Relaxed structures: amorphous Hf50W27La23 oxide

A learned potential made each cell by melting and quenching, and DFT then relaxed it at 0 K.

A cell of the glass, with its volume free (Hf16La8O71W9), relaxed in r2SCAN+rVV10:
104
Lattice="11.1466 0 0 0 11.1466 0 0 0 11.1466" pbc="T T T"
O 4.671 7.3 0.119
W 3.349 1.744 0.457
Hf 0.49 5.304 0.665
O 11.045 0.991 0.809
Hf 2.752 7.833 0.764
O 1.393 9.252 0.822
O 5.037 1.345 1.116
O 3.262 3.516 1.053
O 7.074 5.991 1.242
O 8.259 0.233 1.542
Hf 7.046 1.911 1.549
O 10.123 6.29 1.486
Hf 6.136 8.018 1.486
O 2.498 0.894 1.753
O 6.064 9.943 1.857
O 2.105 6.299 1.975
O 0.825 3.967 2.058
O 9.023 2.411 2.242
O 8.042 8.444 2.238
W 10.085 0.801 2.27
O 3.954 8.464 2.33
O 4.515 5.412 2.531
O 9.997 10.173 2.77
O 6.455 3.282 2.938
Hf 2.727 4.207 2.954
La 4.277 10.959 3.004
Hf 6.702 5.267 3.231
Hf 7.674 10.229 3.164
La 10.019 7.712 3.268
O 6.444 0.92 3.371
O 6.059 7.241 3.454
O 3.791 2.704 3.643
O 11.016 1.45 3.652
La 10.209 3.927 3.721
O 8.543 5.543 3.724
Hf 3.979 6.996 3.745
O 2.152 10.826 4.332
O 6.046 9.635 4.54
O 1.342 3.715 4.607
O 8.767 0.202 4.663
W 5.684 2.395 4.724
O 3.146 5.399 4.734
O 2.434 8.167 4.681
O 11.01 6.149 4.944
O 5.81 4.582 4.987
O 8.31 8.346 4.97
O 4.659 0.851 5.102
O 11.044 8.906 5.363
W 1.578 9.555 5.449
W 6.537 8.187 5.489
O 4.944 7.149 5.569
La 2.484 1.847 5.655
O 7.071 2.192 5.76
O 9.994 2.727 5.81
W 9.844 0.96 5.915
Hf 1.393 5.292 5.879
O 0.356 0.246 6.119
O 4.546 2.958 6.193
Hf 4.437 4.994 6.511
O 7.65 6.365 6.562
La 9.862 7.362 6.916
O 2.356 9.776 7.041
O 2.54 3.921 7.09
O 2.686 6.46 7.052
O 6.477 8.8 7.109
O 9.058 0.676 7.474
O 0.204 5.4 7.585
O 5.511 6.205 7.75
O 8.468 3.891 7.837
O 2.861 1.174 8.09
O 6.024 3.95 8.097
W 7.27 5.364 8.069
O 8.634 9.02 8.348
O 4.644 10.183 8.304
O 0.471 2.561 8.408
O 0.372 7.934 8.481
La 7.246 1.964 8.751
O 9.003 6.074 8.849
Hf 1.674 6.361 8.793
W 3.018 10.666 8.833
Hf 10.224 4.043 8.924
Hf 2.456 3.28 9.019
La 5.097 8.001 9.044
O 1.061 10.662 9.237
O 3.354 5.216 9.416
O 2.789 8.644 9.632
O 9.46 2.284 9.737
O 6.85 5.907 9.828
Hf 11.114 1.168 9.869
O 0.986 4.59 9.876
O 7.293 10.952 9.894
O 4.146 2.64 9.959
W 8.408 9.566 9.982
Hf 0.414 8.963 10.247
O 9.997 10.505 10.269
O 3.483 0.052 10.497
O 1.716 2.018 10.55
O 7.157 8.338 10.733
O 9.826 4.732 10.817
O 1.208 6.964 10.765
O 9.676 8.133 10.769
O 6.863 2.938 11.003
La 5.122 4.661 11.002
Hf 8.641 6.367 11.037

A cell of the glass, with its volume free (Hf16La6O68W9), relaxed in r2SCAN+rVV10:
99
Lattice="11.0907 0 0 0 11.0907 0 0 0 11.0907" pbc="T T T"
O 4.393 3.247 0.019
W 10.792 8.794 0.146
O 0.33 10.796 0.052
O 9.976 7.175 0.25
O 3.578 8.378 0.205
Hf 9.538 0.754 0.45
Hf 8.054 6.615 0.386
W 4.101 10.167 0.42
Hf 5.922 1.847 0.471
O 5.776 9.459 0.519
O 7.493 0.516 0.728
O 2.223 1.514 0.746
O 9.407 9.775 0.936
O 10.077 4.389 0.957
Hf 4.765 4.807 1.247
O 3.057 5.91 1.301
O 6.865 5.436 1.442
O 0.95 8.466 1.361
O 4.857 0.543 1.612
O 7.622 7.92 1.777
O 2.962 10.132 1.828
O 6.184 3.135 2.024
O 9.716 1.402 2.395
O 3.778 3.324 2.725
La 6.963 9.94 2.732
La 8.487 3.654 2.756
La 2.909 7.857 2.775
O 9.209 6.104 2.913
O 5.197 8.027 2.906
La 2.824 1.146 3.015
Hf 6.691 6.747 3.245
O 5.073 5.313 3.26
O 0.923 6.787 3.668
W 5.232 3.421 3.93
O 9.225 10.338 3.908
O 0.703 0.621 4.086
W 10.437 6.244 4.242
W 10.045 0.749 4.275
O 6.75 2.365 4.278
O 3.154 10.129 4.308
O 7.357 5.104 4.464
O 7.381 8.156 4.523
O 9.329 2.472 4.634
O 4.387 1.881 4.702
O 10.622 4.58 4.892
O 6.705 10.759 5.137
O 9.872 7.276 5.547
O 5.201 4.156 5.595
O 4.989 8.396 5.636
O 2.413 8.085 5.938
W 3.606 9.471 5.882
Hf 6.045 1.355 6.044
O 9.98 0.732 6.234
Hf 6.901 9.04 6.244
Hf 6.955 4.943 6.439
Hf 9.771 3.288 6.474
O 4.534 11.023 6.523
O 7.524 2.856 6.827
O 8.946 5.023 6.919
O 0.622 3.343 7.104
O 6.991 6.914 7.058
O 3.164 4.211 7.326
O 0.091 8.92 7.299
O 1.042 6.201 7.411
O 8.506 9.305 7.416
O 2.804 9.901 7.642
O 4.793 2.112 7.708
O 6.893 0.473 7.792
La 9.458 7.149 7.933
Hf 1.792 8.157 7.934
Hf 10.188 10.528 7.886
W 1.577 4.589 8.008
O 5.696 4.986 8.12
O 5.755 8.956 8.164
Hf 3.96 0.413 8.462
O 9.553 2.947 8.511
O 3.57 7.232 8.618
O 0.679 0.373 8.668
Hf 7.801 1.987 8.728
Hf 5.615 6.966 8.718
Hf 4.465 3.647 9.035
O 2.713 1.935 9.174
O 9.02 0.42 9.442
O 0.196 4.643 9.447
O 9.98 9.097 9.514
O 2.623 4.744 9.632
O 6.315 2.792 9.727
La 7.249 9.871 9.733
O 8.644 5.206 9.888
O 7.268 7.467 9.869
O 1.203 7.792 9.874
O 5.151 0.328 10.133
O 2.839 10.628 10.125
W 1.402 1.08 10.3
W 9.847 3.928 10.344
O 4.906 5.918 10.495
Hf 2.888 6.658 10.535
O 11.045 2.196 10.646
O 8.57 2.586 10.898

A cell of the glass, with its volume free (Hf16La8O68W8), relaxed in r2SCAN+rVV10:
100
Lattice="11.3678 0 0 0 11.3678 0 0 0 11.3678" pbc="T T T"
Hf 7.16 2.717 0.148
O 5.45 7.308 0.447
Hf 5.062 5.254 0.643
O 3.558 2.079 0.691
O 1.05 10.889 1.038
Hf 4.729 9.195 1.143
O 4.565 11.188 1.115
La 1.591 6.444 1.309
O 5.665 3.482 1.377
La 1.335 2.161 1.456
O 8.66 3.212 1.61
O 8.827 10.2 1.591
O 6.892 1.341 1.731
O 0.29 4.359 1.778
O 3.555 5.359 1.957
O 3.048 8.706 1.962
Hf 8.92 0.982 2.106
Hf 4.958 1.677 2.064
O 9.547 5.944 2.219
O 0.491 8.253 2.323
W 9.979 4.225 2.458
O 10.603 2.01 2.594
Hf 1.671 9.976 2.745
O 5.951 9.201 2.848
O 2.585 0.502 3.138
La 9.93 8.376 3.331
O 5.53 6.486 3.638
O 11.196 10.444 3.64
O 4.61 2.476 3.796
O 8.235 0.682 3.866
O 2.003 3.329 4.2
O 10.064 4.186 4.216
W 6.118 8.044 4.206
La 3.84 4.761 4.537
O 2.36 9.313 4.614
O 7.7 5.224 4.719
O 7.83 8.056 4.693
Hf 3.096 1.613 4.861
O 0.123 7.833 5.221
Hf 11.055 11.223 5.432
O 5.171 8.59 5.616
La 0.241 3.292 5.745
O 2.597 6.794 5.696
Hf 8.136 0.952 5.81
O 1.27 1.142 5.759
O 10.063 1.612 5.805
O 6.992 2.799 5.8
O 9.221 10.528 5.915
W 1.692 8.325 5.952
O 3.841 0.206 6.102
W 7.207 4.56 6.22
O 3.852 2.963 6.273
O 5.567 5.464 6.389
O 6.536 11.17 6.498
O 0.646 9.996 6.651
O 0.004 5.23 7.025
Hf 4.826 10.094 7.024
O 9.61 7.467 7.189
O 8.619 4.891 7.319
O 2.975 9.114 7.373
La 8.266 9.327 7.534
La 5.54 1.876 7.746
O 8.204 1.525 7.828
La 1.96 0.269 7.889
W 10.836 6.539 8.032
O 2.886 5.065 8.132
O 0.972 7.574 8.059
O 1.105 2.86 8.195
O 6.431 4.041 8.344
O 6.146 9.239 8.317
Hf 4.917 5.504 8.453
O 4.322 11.292 8.667
O 11.038 0.357 8.87
O 6.743 6.5 9.035
O 4.383 7.338 8.956
O 3.611 2.369 9.197
W 2.363 3.667 9.186
Hf 9.314 1.276 9.422
Hf 8.065 4.954 9.407
Hf 2.639 8.32 9.399
O 8.428 10.776 9.362
O 10.008 5.89 9.516
O 1.354 9.858 9.611
O 8.664 3.125 10.037
Hf 6.03 8.163 9.979
O 4.317 4.797 10.264
O 8.213 8.406 10.276
O 2.051 0.743 10.352
O 5.86 1.657 10.372
Hf 4.105 0.632 10.635
O 1.907 7.058 10.63
O 4.076 9.347 10.555
W 0.398 11.099 10.673
O 1.617 3.976 10.755
O 10.343 9.93 10.915
O 10.94 1.332 11.148
O 7.023 4.801 11.122
W 8.375 10.056 11.125
O 8.458 0.763 11.308
O 6.546 9.839 11.358

A cell of the glass, with its volume free (Hf16La8O68W8), relaxed in r2SCAN+rVV10:
100
Lattice="11.2276 0 0 0 11.2276 0 0 0 11.2276" pbc="T T T"
O 6.124 1.147 0.037
O 0.977 1.456 0.007
Hf 9.056 8.578 0.034
Hf 3.024 8.756 0.234
O 4.405 10.334 0.203
O 0.103 4.008 0.258
W 6.083 2.981 0.396
O 0.045 8.689 0.41
La 3.271 1.107 0.507
La 8.896 4.8 0.595
Hf 0.022 10.818 0.601
O 9.769 1.537 0.725
O 6.342 4.981 0.901
O 1.961 10.374 0.885
O 9.795 6.978 1.195
O 4.563 7.668 1.263
O 7.323 8.045 1.255
W 0.079 2.508 1.371
O 9.563 10.048 1.507
O 7.392 2.804 1.832
O 3.211 5.175 1.815
O 1.977 7.858 1.92
La 7.954 0.29 2.119
O 4.981 3.146 2.098
W 0.101 7.553 2.093
O 1.838 2.668 2.213
O 0.244 0.722 2.447
O 10.327 3.304 2.656
O 8.264 5.301 2.731
O 6.002 10.34 2.732
O 0.302 5.945 2.78
Hf 6.238 8.264 2.905
O 3.672 0.941 3.044
Hf 6.435 4.493 3.052
Hf 3.45 6.891 3.066
O 5.509 6.306 3.269
Hf 3.411 3.623 3.352
O 10.773 8.486 3.53
Hf 1.751 1.015 3.777
O 4.375 8.609 3.776
Hf 4.48 10.591 4.067
O 7.531 8.578 4.312
O 2.311 10.379 4.329
O 2.883 5.342 4.368
La 9.602 4.762 4.507
O 8.981 11.042 4.48
O 5.043 3.819 4.552
O 2.116 7.558 4.617
O 2.449 2.618 4.824
O 7.352 4.261 4.899
Hf 9.324 8.679 5.06
O 0.425 1.073 5.351
O 9.282 2.409 5.425
O 5.729 10.832 5.54
O 0.49 4.806 5.621
W 9.924 0.809 5.675
O 9.385 6.85 5.724
W 1.735 6.02 5.822
Hf 1.577 9.178 5.792
O 10.839 9.861 5.944
W 6.032 4.38 6.297
O 5.169 5.899 6.39
O 3.051 0.432 6.626
O 0.863 7.395 6.682
O 3.276 9.043 6.801
O 8.636 9.301 6.93
Hf 6.632 9.93 7.044
La 2.793 2.688 7.218
O 5.105 3.125 7.199
O 2.722 5.414 7.178
O 7.407 4.723 7.431
O 9.662 0.559 7.48
O 6.352 8.044 7.461
O 1.17 10.138 7.823
O 0.526 3.047 7.868
La 8.398 6.844 7.964
Hf 10.393 9.906 8.143
W 3.033 10.622 8.157
La 4.223 7.368 8.263
O 4.915 10.348 8.306
O 7.211 11.074 8.6
O 10.865 5.607 8.806
O 2.958 0.88 9.199
W 0.193 4.032 9.317
O 9.639 8.445 9.275
O 2.9 9.251 9.485
La 8.644 1.298 9.71
O 9.806 3.29 9.719
O 2.031 4.123 9.79
O 10.437 10.882 9.92
O 4.883 5.798 9.984
O 5.681 8.396 10.028
Hf 5.969 10.349 10.197
O 7.299 3.381 10.357
O 8.008 6.665 10.415
O 2.571 6.927 10.607
O 4.409 3.257 10.886
Hf 3.268 5.156 10.996
O 7.764 10.251 11.044
Hf 6.138 6.849 11.218

A cell of the glass, with its volume free (Hf16La6O68W9), relaxed in r2SCAN+rVV10:
99
Lattice="11.0204 0 0 0 11.0204 0 0 0 11.0204" pbc="T T T"
Hf 7.354 5.413 0.02
O 8.741 2.044 0.317
O 1.907 2.303 0.251
O 9.408 10.391 0.348
O 7.67 7.502 0.368
O 6.473 3.501 0.531
W 1.83 10.982 0.517
O 0.168 7.253 0.58
O 1.818 9.223 0.559
O 5.977 9.616 0.879
W 4.586 4.054 0.965
O 3.239 7.055 1.049
O 0.223 0.638 1.334
Hf 10.431 5.5 1.254
O 4.416 2.285 1.394
Hf 4.797 0.231 1.458
O 5.658 5.476 1.528
O 10.699 3.57 1.708
O 8.482 4.988 1.667
O 2.751 0.394 2.069
Hf 8.721 3.06 2.153
W 9.713 10.648 2.205
O 3.4 4.478 2.275
O 4.135 9.41 2.463
La 1.916 2.614 2.725
W 3.265 7.896 2.67
O 9.123 9.054 2.652
O 8.653 0.935 2.801
O 5.504 0.614 3.264
O 10.364 6.098 3.271
O 1.646 8.2 3.313
O 7.129 3.193 3.426
O 10.948 10.592 3.624
O 1.158 4.471 3.885
O 4.105 6.918 3.876
O 4.022 2.483 4.093
O 9.562 3.468 4.129
La 5.128 4.757 4.134
La 10.593 8.137 4.495
W 10.765 4.859 4.829
O 1.452 1.847 4.895
W 4.947 1.205 4.978
O 6.759 6.241 5.124
Hf 7.927 2.515 5.171
O 4.214 10.508 5.202
Hf 0.088 0.541 5.472
O 6.697 0.846 5.557
O 8.417 8.639 5.645
O 5.89 3.119 5.723
O 9.256 5.963 5.705
O 9.239 1.017 5.758
O 2.882 4.314 5.803
O 0.803 6.279 5.826
O 0.417 9.679 6.193
O 11.002 3.74 6.274
W 7.794 7.062 6.357
O 3.862 1.599 6.604
Hf 2.106 2.675 6.699
O 8.137 3.615 6.803
O 3.614 7.612 6.783
Hf 4.426 9.472 6.868
Hf 2.479 5.849 6.982
O 6.206 8.272 7.026
O 0.833 1.041 7.281
La 7.918 10.502 7.272
Hf 6.227 3.987 7.532
O 4.519 5.077 7.48
O 6.869 5.961 7.697
O 5.608 10.8 7.827
O 9.001 7.205 7.909
O 3.019 10.355 8.018
Hf 0.973 10.087 8.095
O 1.537 4.397 8.151
La 9.633 4.773 8.172
Hf 5.027 6.861 8.268
O 5.596 2.467 8.642
O 9.983 10.297 8.657
O 2.723 2.324 8.791
Hf 4.315 0.892 8.871
O 8.4 1.306 8.851
O 3.01 6.525 8.987
O 0.917 8.314 9.117
O 7.488 4.134 9.346
O 4.837 8.669 9.423
O 7.466 9.328 9.48
O 10.96 2.826 9.596
O 0.92 0.209 9.89
W 1.645 3.455 9.91
Hf 9.962 0.914 10.037
La 9.643 8.212 10.007
Hf 7.07 2.189 10.101
O 5.874 6.568 10.103
O 9.371 5.67 10.423
O 3.686 4.224 10.453
Hf 1.905 7.186 10.524
O 3.439 0.132 10.64
O 5.732 0.822 10.61
W 6.315 8.512 10.556
O 1.222 5.092 10.755

A cell of the glass, with its volume free (Hf16La8O71W9), relaxed in r2SCAN+rVV10:
104
Lattice="11.4502 0 0 0 11.4502 0 0 0 11.4502" pbc="T T T"
O 5.632 6.656 0.026
O 0.244 4.963 0.209
O 0.268 7.948 0.266
O 6.144 4.09 0.49
O 2.945 7.779 0.512
O 4.808 9.825 0.453
Hf 8.799 11.098 0.711
O 3.505 3.168 1.024
O 7.977 6.519 1.066
O 10.744 10.802 1.259
Hf 10.298 4.207 1.433
O 3.882 0.464 1.496
Hf 6.524 7.959 1.471
O 7.61 9.687 1.502
La 4.119 5.533 1.559
W 1.528 7.88 1.588
O 1.897 9.783 1.936
O 11.377 2.772 2.235
O 8.462 3.641 2.211
O 1.767 6.24 2.255
O 8.27 0.515 2.404
W 3.923 2.137 2.37
O 4.671 8.176 2.408
Hf 4.022 10.053 2.535
O 5.709 2.068 2.786
O 5.911 6.039 2.774
O 10.369 5.536 2.861
Hf 11.432 10.211 3.023
O 0.381 8.245 3.173
Hf 7.688 2.221 3.325
O 2.483 1.699 3.4
O 5.646 10.684 3.37
O 4.028 3.829 3.472
O 7.28 8.183 3.456
La 8.059 5.686 3.581
Hf 7.535 10.236 3.581
Hf 0.542 2.327 4.011
O 9.648 10.266 3.952
O 0.345 0.264 4.222
O 9.764 2.118 4.4
O 3.433 9.575 4.405
O 3.07 6.123 4.48
O 1.529 3.946 4.625
La 0.521 6.149 4.571
O 7.653 3.649 4.747
La 4.961 7.467 4.72
O 7.617 0.594 4.82
W 3.501 4.357 5.176
Hf 9.847 0.301 5.369
O 10.113 8.197 5.642
O 6.975 6.684 5.684
O 10.322 4.738 5.785
O 5.069 5.014 5.848
O 7.453 9.746 5.819
O 3.535 2.778 6.057
O 1.419 9.034 6.09
O 11.318 1.795 6.223
Hf 9.056 3.208 6.168
Hf 3.332 9.997 6.311
Hf 8.291 8.009 6.45
O 4.834 11.351 6.44
Hf 6.828 0.146 6.694
O 2.528 5.169 6.766
O 10.905 10.644 6.752
O 8.756 1.201 6.922
O 0.219 6.881 7.039
O 4.243 8.474 6.988
W 11.391 8.735 7.044
O 7.357 3.76 7.255
Hf 6.63 5.516 7.391
O 8.653 6.147 7.387
O 2.109 11.376 7.402
W 0.623 0.973 7.697
Hf 10.453 5.361 7.858
O 6.231 1.538 7.988
La 4.011 1.609 8.081
O 9.816 3.495 8.129
O 9.443 8.755 8.058
O 4.662 5.974 8.242
O 6.999 7.995 8.201
O 1.546 2.306 8.31
W 2.914 5.241 8.527
O 7.416 10.693 8.581
O 0.985 5.003 8.817
O 0.553 8.9 8.765
O 11.111 0.513 9.128
O 3.556 3.77 9.231
La 8.02 2.429 9.278
W 8.072 9.209 9.299
O 4.234 10.372 9.311
O 6.947 5.29 9.486
La 4.793 8 9.513
O 10.27 6.433 9.554
O 2.623 6.67 9.719
Hf 0.538 6.306 10.356
O 5.026 1.234 10.52
O 9.371 9.816 10.494
La 0.381 10.294 10.629
O 6.968 8.715 10.656
O 2.345 0.109 10.777
W 4.116 11.235 10.916
O 8.457 1.083 10.975
O 8.818 4.327 11.187
W 7.243 5.272 11.278
